Relaxed surfaces of AlCuS2 (Pna21)

Miller indices refer to the conventional cell with roughly a = 6.4 Å, b = 7.5 Å, c = 6.1 Å. A slab's termination, or an adsorbate's site, needn't be the most stable one. Unless it was free, the lattice is the bulk crystal's, which may come from another functional.

A (010) slab (8 Al, 8 Cu and 16 S atoms), relaxed in r2SCAN:
32
Lattice="6.153 0 0 0 6.4193 0 0 0 27.199" pbc="T T F"
S 2.275 0.228 6.716
S 5.327 2.551 7.163
Al 0.383 0.742 7.584
Cu 3.102 2.048 7.668
Cu 2.989 5.962 8.783
S 2.242 3.7 8.95
Al 6.107 3.692 8.93
S 5.332 5.816 8.913
Cu 0.003 0.566 10.749
S 2.311 0.545 10.802
Al 3.051 2.694 10.804
S 5.327 2.724 10.825
Cu 0.028 3.794 12.676
S 2.316 3.764 12.658
Al 3.058 5.901 12.664
S 5.333 5.943 12.672
S 2.256 0.476 14.527
Al 6.135 0.518 14.535
Cu 3.104 2.626 14.523
S 5.393 2.655 14.541
S 2.251 3.695 16.374
Al 6.128 3.725 16.395
Cu 3.08 5.854 16.45
S 5.388 5.874 16.397
S 5.319 2.719 18.249
S 2.256 0.603 18.286
Al 3.03 2.727 18.269
Cu 6.065 0.457 18.416
Cu 0.026 4.371 19.531
Al 3.46 5.678 19.615
S 2.25 3.868 20.036
S 5.352 6.191 20.483

A (011) slab (12 Al, 12 Cu and 24 S atoms), relaxed in r2SCAN with the first 16 atoms held:
48
Lattice="6.4193 0 0 0 9.6651 0 0 0 27.7163" pbc="T T F"
Cu 2.634 4.489 11.815
Cu 0.575 9.321 11.815
S 5.934 1.64 12.352
S 3.695 6.473 12.352
Cu 3.785 1.094 13.002
Cu 5.844 5.927 13.002
S 2.649 3.039 13.588
S 0.561 7.872 13.588
Al 0.509 2.561 14.156
Al 2.7 7.393 14.156
S 5.858 4.461 14.762
S 3.771 9.293 14.762
Al 3.719 3.994 15.339
Al 5.91 8.827 15.339
S 0.485 1.107 15.901
S 2.724 5.939 15.901
S 3.672 0.998 7.333
S 5.957 5.831 7.333
Cu 0.116 3.86 7.87
Cu 3.093 8.693 7.87
Cu 5.377 0.263 8.559
Cu 4.252 5.096 8.559
S 0.522 2.001 8.854
S 2.688 6.834 8.854
Al 2.756 1.579 9.273
Al 0.453 6.411 9.273
S 3.736 3.508 10.038
S 5.893 8.341 10.038
Al 5.902 3.077 10.593
Al 3.727 7.909 10.593
S 2.729 0.201 11.127
S 0.481 5.033 11.127
Cu 2.643 0.571 16.584
Cu 0.566 5.403 16.584
S 3.647 2.59 17.126
S 5.982 7.422 17.126
Cu 5.737 1.902 17.769
Cu 3.892 6.734 17.769
S 0.52 3.883 18.291
S 2.69 8.715 18.291
Al 2.672 3.519 19
Al 0.538 8.352 19
Al 3.802 0.602 19.42
Al 5.827 5.435 19.42
S 5.981 0.606 19.616
S 3.648 5.439 19.616
S 2.75 2.041 20.625
S 0.46 6.874 20.625

A (110) slab (12 Al, 12 Cu and 24 S atoms), relaxed in r2SCAN with the first 16 atoms held:
48
Lattice="6.153 0 0 0 9.8368 0 0 0 27.8821" pbc="T T F"
S 2.319 1.715 11.934
Cu 0.029 1.717 11.952
Cu 3.105 9.392 12.295
S 5.396 9.393 12.313
Cu 0.029 5.224 13.167
S 2.319 5.207 13.163
Al 3.062 3.106 13.56
S 5.333 3.114 13.585
S 2.257 8.666 14.32
Al 6.138 8.689 14.332
Al 3.062 6.609 14.779
S 5.333 6.632 14.791
S 2.257 2.347 15.526
Al 6.138 2.355 15.551
Cu 3.105 0.237 15.944
S 5.396 0.254 15.948
S 2.352 7.504 6.916
S 5.291 5.15 7.405
Cu 0.313 7.001 7.558
Cu 3.184 5.715 7.9
S 2.336 1.037 8.25
Al 3.011 8.742 8.596
S 5.345 8.74 8.687
Cu 0.221 0.879 8.908
Al 6.056 4.56 9.361
S 2.193 4.453 9.5
Al 3.03 2.396 9.852
S 5.294 2.501 9.984
Al 6.149 7.988 10.648
S 2.266 8.025 10.67
Cu 3.103 5.911 11.02
S 5.393 5.909 11.119
S 2.342 5.827 16.826
Cu 0.029 5.928 16.942
S 5.4 3.713 17.244
Cu 3.115 3.557 17.321
S 2.219 9.318 17.967
Cu 6.129 9.589 18.057
Al 3.047 7.273 18.42
S 5.288 7.476 18.417
Al 3.456 1.256 18.481
Al 6.085 2.925 19.275
S 2.189 2.913 19.389
Al 0.274 6.008 19.613
S 5.232 0.94 19.776
Cu 3.274 4.692 20.148
S 2.232 6.658 20.416
S 5.401 4.456 20.786

A (100) slab (8 Al, 8 Cu and 16 S atoms), relaxed in r2SCAN:
32
Lattice="6.153 0 0 0 7.4535 0 0 0 24.9194" pbc="T T F"
S 5.496 6.573 6.894
S 5.33 2.841 7.106
Cu 3.437 6.601 7.63
Al 3.309 2.884 7.891
S 2.186 4.768 8.003
Al 6.02 4.792 8.033
Cu 6.066 0.894 8.183
S 2.247 0.972 8.271
Cu 3.074 4.554 10.125
S 5.381 4.625 10.26
Al 3.023 0.842 10.406
S 5.295 0.892 10.392
S 2.223 6.418 11.341
Al 6.093 6.474 11.348
S 2.291 2.735 11.415
Cu 6.152 2.772 11.425
Cu 3.075 6.498 13.494
S 5.368 6.462 13.504
Al 3.017 2.747 13.571
S 5.299 2.691 13.579
S 2.218 4.619 14.528
Al 6.1 4.568 14.514
S 2.304 0.899 14.66
Cu 6.151 0.827 14.794
S 5.324 4.698 16.648
Cu 2.989 4.621 16.737
S 5.262 1.042 16.917
Al 2.944 1.066 16.886
Al 0.233 6.61 17.028
Cu 0.361 2.875 17.289
S 2.254 6.568 17.813
S 2.419 2.847 18.025

A (120) slab (16 Al, 16 Cu and 32 S atoms), relaxed in r2SCAN:
64
Lattice="6.153 0 0 0 14.8453 0 0 0 24.9465" pbc="T T F"
S 2.319 14.785 6.814
S 2.405 3.716 6.908
S 2.365 7.393 7.072
S 2.221 11.057 7.087
Cu 0.347 3.633 7.661
Cu 0.256 7.403 7.725
Al 0.395 14.836 7.698
Cu 2.963 1.808 8.01
Al 0.257 11.166 8.014
Al 2.987 5.449 8.092
S 5.259 9.279 8.083
Cu 2.889 13.04 8.134
S 5.233 13.032 8.093
S 5.32 1.78 8.217
S 5.315 5.51 8.188
Al 2.969 9.229 8.161
Cu 0.013 9.32 10.209
Cu 6.119 13.006 10.249
S 2.222 1.764 10.289
S 2.253 5.511 10.274
Al 6.139 5.498 10.281
S 2.297 9.279 10.343
Al 6.102 1.858 10.351
S 2.276 12.994 10.386
Cu 3.069 3.643 11.34
S 5.386 7.381 11.345
S 5.305 0.017 11.426
S 5.359 3.694 11.415
Cu 3.095 7.335 11.377
Al 3.022 11.128 11.412
S 5.298 11.147 11.412
Al 3.023 0.027 11.453
S 2.282 3.667 13.531
S 2.229 7.344 13.521
Al 6.1 7.334 13.493
S 2.221 11.06 13.534
Al 6.099 11.079 13.534
Cu 0.018 0.026 13.57
Cu 6.145 3.718 13.606
S 2.31 14.825 13.601
Al 3.025 5.503 14.596
S 5.352 9.212 14.56
S 5.373 12.927 14.604
Al 3.063 1.863 14.666
S 5.33 1.85 14.672
S 5.298 5.597 14.657
Cu 3.043 9.2 14.697
Cu 3.09 12.886 14.737
S 2.244 5.581 16.73
S 2.239 1.851 16.759
Cu 5.965 9.166 16.813
Al 6.045 12.978 16.786
Al 6.064 1.912 16.855
Cu 6.039 5.553 16.936
S 2.157 9.174 16.854
Al 3.334 11.04 16.933
S 2.183 12.927 16.864
Al 3.471 7.37 17.249
Cu 3.333 14.803 17.221
Cu 3.424 3.728 17.286
S 5.297 11.149 17.86
S 5.442 14.813 17.875
S 5.481 3.645 18.039
S 5.395 7.421 18.132

A (110) slab (24 Al, 24 Cu and 48 S atoms), relaxed in r2SCAN:
96
Lattice="6.153 0 0 0 19.6735 0 0 0 29.1109" pbc="T T F"
S 2.333 17.297 6.883
S 5.374 14.884 7.246
Cu 0.273 16.821 7.513
Cu 3.335 15.531 7.796
S 2.374 1.023 8.206
S 2.245 10.856 8.364
Al 2.988 18.513 8.552
S 5.296 8.63 8.708
S 5.309 18.533 8.655
Cu 0.273 0.768 8.814
Cu 0.101 10.651 9.032
Al 6.042 14.48 9.258
S 2.219 4.426 9.449
Al 3.291 9.247 9.384
S 2.178 14.393 9.418
S 5.267 2.406 9.794
Al 2.987 2.336 9.861
Al 2.973 12.4 9.875
S 5.239 12.395 9.94
Al 0.289 4.146 10.431
Al 6.126 17.834 10.625
S 2.243 17.892 10.649
S 2.231 7.808 10.69
Al 6.128 7.977 10.681
Cu 3.087 15.781 11.012
Cu 3.069 5.7 11.133
S 5.373 15.752 11.065
S 5.334 5.908 11.195
Cu 0.025 1.793 11.831
S 2.305 1.707 11.947
S 2.291 11.571 11.919
Cu 6.147 11.58 11.884
Cu 3.074 9.404 12.131
S 5.387 9.383 12.292
Cu 3.114 19.191 12.309
S 5.4 19.263 12.291
Cu 0.021 15.096 13.112
S 2.311 15.073 13.137
Cu 0.016 5.176 13.225
S 2.308 5.173 13.242
Al 3.055 12.996 13.523
S 5.325 12.969 13.548
Al 3.043 3.049 13.6
S 5.315 3.074 13.606
S 2.268 8.67 14.251
Al 6.142 8.677 14.309
S 2.248 18.5 14.34
Al 6.126 18.533 14.314
Al 3.066 6.621 14.802
Al 3.05 16.439 14.797
S 5.325 16.472 14.771
S 5.345 6.628 14.86
S 2.238 12.224 15.505
Al 6.12 12.249 15.511
S 2.248 2.329 15.563
Al 6.131 2.302 15.588
Cu 3.093 10.121 15.886
S 5.385 10.125 15.869
Cu 3.097 0.202 15.999
S 5.388 0.225 15.974
S 2.31 5.915 16.819
S 2.324 15.709 16.82
Cu 0.037 15.78 16.802
Cu 6.15 5.894 16.98
Cu 3.07 3.718 17.227
S 5.368 3.727 17.192
S 5.382 13.591 17.164
Cu 3.101 13.505 17.28
S 2.257 9.39 17.916
Cu 6.145 9.598 17.978
S 2.296 19.219 18.046
Cu 0.011 19.191 18.099
Al 3.052 7.321 18.43
S 5.308 7.49 18.421
Al 3.05 17.137 18.486
S 5.319 17.08 18.462
Al 3.366 11.152 18.68
S 2.163 2.903 19.171
Al 6.05 2.898 19.236
Al 6.064 12.962 19.25
S 2.191 12.892 19.317
S 5.254 0.905 19.693
Al 0.214 6.051 19.727
S 5.296 10.872 19.662
Al 2.965 0.818 19.853
Cu 3.177 4.647 20.079
Cu 3.35 14.53 20.297
S 2.22 6.668 20.403
S 2.233 16.438 20.456
Al 6.065 16.458 20.559
S 5.322 4.441 20.747
S 5.451 14.275 20.905
Cu 0.258 19.441 21.315
Cu 3.349 18.15 21.598
S 2.298 0.413 21.864
S 5.41 17.674 22.228

A (210) slab (32 Al, 32 Cu and 64 S atoms), relaxed in r2SCAN:
128
Lattice="6.153 0 0 0 32.4608 0 0 0 26.1286" pbc="T T F"
S 5.271 29.211 6.888
S 2.153 31.335 7.118
S 5.301 19.342 7.734
S 5.303 3.013 7.841
Al 3.382 29.678 7.91
S 2.264 21.546 8.047
Al 0.299 30.638 8.09
S 2.259 5.223 8.168
S 5.349 9.502 8.338
S 5.463 25.947 8.384
Al 3.261 19.627 8.479
Cu 0.127 21.142 8.644
S 2.279 11.89 8.657
Al 3.331 3.42 8.758
Cu 0.116 4.837 8.77
Cu 6.127 28.129 8.775
S 2.272 28.027 8.93
Cu 3.284 9.947 9
S 5.484 15.797 8.966
Cu 3.397 26.024 9.093
Cu 0.2 11.297 9.165
Cu 3.086 31.873 9.194
S 2.183 17.899 9.277
Al 6.019 17.858 9.319
S 5.361 32.111 9.343
S 2.251 1.599 9.465
Al -0.001 1.813 9.522
Cu 3.436 16.055 9.672
Al 2.982 22.494 9.955
S 5.249 22.581 9.99
Al 2.966 6.282 10.063
S 5.236 6.28 10.091
Al 6.034 8.46 10.117
Al 6.032 24.726 10.105
S 2.175 8.338 10.195
S 2.168 24.565 10.222
Al 3.011 12.497 10.612
S 5.304 12.606 10.753
Cu 6.119 14.778 10.894
S 5.291 28.811 10.882
S 2.272 14.663 10.992
Al 3.019 28.783 10.959
Cu 3.073 18.911 11.151
Cu 0.013 30.926 11.169
S 2.298 30.907 11.165
Cu 3.078 2.755 11.314
S 5.386 18.905 11.302
S 5.393 2.666 11.454
Cu 6.142 21.091 11.539
S 2.293 21.104 11.628
S 2.289 4.88 11.737
Cu 6.143 4.902 11.705
Cu 3.072 9.17 12.167
S 5.369 9.158 12.204
Cu 3.092 25.382 12.177
S 5.375 25.396 12.204
S 2.238 11.326 12.427
Al 6.119 11.281 12.367
Al 6.107 27.491 12.542
S 2.226 27.49 12.587
Al 3.066 15.526 12.872
S 5.344 15.518 12.981
Al 6.134 17.611 13
S 2.259 17.663 12.999
S 2.267 1.484 13.147
S 5.336 31.799 13.129
Al 3.057 31.851 13.129
Al 6.142 1.475 13.257
S 5.303 21.972 13.542
Al 3.031 21.972 13.586
S 5.314 5.676 13.701
Al 3.042 5.72 13.762
S 2.292 7.843 13.925
S 2.299 24.066 13.925
Cu 6.149 7.831 13.961
Cu 0.016 24.081 13.951
Cu 3.066 12.099 14.423
S 5.365 12.121 14.391
S 5.369 28.358 14.5
Cu 3.065 28.371 14.589
S 2.317 14.335 14.674
Cu 0.002 14.247 14.815
S 2.309 30.557 14.826
Cu 3.09 18.536 14.959
S 5.375 18.555 14.964
Cu 6.149 30.551 14.978
S 5.349 2.338 15.137
Cu 3.042 2.223 15.234
S 2.214 20.651 15.246
Al 6.096 20.679 15.169
S 2.228 4.395 15.375
Al 6.087 4.505 15.517
S 5.252 8.664 15.934
S 5.245 24.897 15.907
Al 2.957 8.542 16.012
S 2.16 10.721 16.037
Al 2.956 24.736 16.024
Al 6.043 10.72 16.066
S 2.172 26.881 16.139
Al 6.059 26.968 16.174
Cu 0.359 0.946 16.457
Al 3.076 15.188 16.607
S 5.328 15.402 16.664
S 2.284 17.351 16.786
Al 2.943 31.604 16.81
Cu 0.01 17.589 16.935
S 5.26 31.563 16.851
Cu 3.276 5.704 16.964
Cu 0.321 23.438 17.035
Cu 0.207 7.054 17.128
S 2.408 1.204 17.163
S 5.349 21.435 17.198
Cu 3.193 12.164 17.359
Al 0.255 13.581 17.371
Cu 3.05 21.333 17.354
S 5.356 5.112 17.472
Cu 3.203 28.32 17.484
Al 0.185 29.835 17.65
S 2.387 23.515 17.745
S 2.273 7.5 17.791
S 5.335 11.778 17.96
Al 3.376 18.824 18.039
S 5.341 27.916 18.082
Al 0.305 19.784 18.218
S 2.226 13.988 18.288
S 2.224 30.12 18.395
S 5.23 18.127 19.01
S 2.194 20.251 19.24
